Relaxed crystal structures

TlMgCl3 (Pm-3m), relaxed in r2SCAN:
{"group": "Pm-3m", "cell": {"a": 4.976}, "sites": [["Tl", "1a", 0, 0, 0], ["Mg", "1b", 0.5, 0.5, 0.5], ["Cl", "3c", 0, 0.5, 0.5]]}

TlNiCl3 (P63/mmc), relaxed in r2SCAN:
{"group": "P6_3/mmc", "cell": {"a": 6.873, "c": 5.841}, "sites": [["Tl", "2d", "1/3", "2/3", 0.75], ["Ni", "2a", 0, 0, 0], ["Cl", "6h", 0.1596, 0.3192, 0.25]]}

AgNiCl3 (R3c), relaxed in r2SCAN:
{"group": "R3c", "cell": {"a": 6.464, "c": 16.375}, "sites": [["Ag", "6a", 0, 0, 0.295], ["Ni", "6a", 0, 0, 0.0323], ["Cl", "18b", 0.0619, 0.3348, 0.1144]]}

AgCoCl3 (R-3c), relaxed in r2SCAN:
{"group": "R-3c", "cell": {"a": 6.546, "c": 16.416}, "sites": [["Ag", "6a", 0, 0, 0.25], ["Co", "6b", 0, 0, 0], ["Cl", "18e", 0.3898, 0, 0.25]]}

AgNiCl3 (R-3), relaxed in r2SCAN:
{"group": "R-3", "cell": {"a": 6.28, "c": 18.226}, "sites": [["Ag", "6c", 0, 0, 0.1429], ["Ni", "6c", 0, 0, 0.3355], ["Cl", "18f", 0.0043, 0.3716, 0.9254]]}

CoAuCl3 (R-3c), relaxed in r2SCAN:
{"group": "R-3c", "cell": {"a": 6.46, "c": 16.835}, "sites": [["Au", "6a", 0, 0, 0.25], ["Co", "6b", 0, 0, 0], ["Cl", "18e", 0.3838, 0, 0.25]]}

AgFeCl3 (R3c), relaxed in r2SCAN:
{"group": "R3c", "cell": {"a": 6.565, "c": 16.944}, "sites": [["Ag", "6a", 0, 0, 0.295], ["Fe", "6a", 0, 0, 0.0215], ["Cl", "18b", 0.0542, 0.3365, 0.1022]]}
